Relaxed crystal structures

HgAs2 (P-3m1), relaxed in r2SCAN:
{"group": "P-3m1", "cell": {"a": 3.571, "c": 7.724}, "sites": [["Hg", "1a", 0, 0, 0], ["As", "2d", "1/3", "2/3", 0.411]]}

KAs2 (C2/m), relaxed in r2SCAN:
{"group": "C2/m", "cell": {"a": 13.105, "b": 3.65, "c": 8.982, "beta": 125.38}, "sites": [["K", "4i", 0.1897, 0, 0.1842], ["As", "4i", 0.0671, 0, 0.4442], ["As", "4i", 0.4699, 0, 0.2218]]}
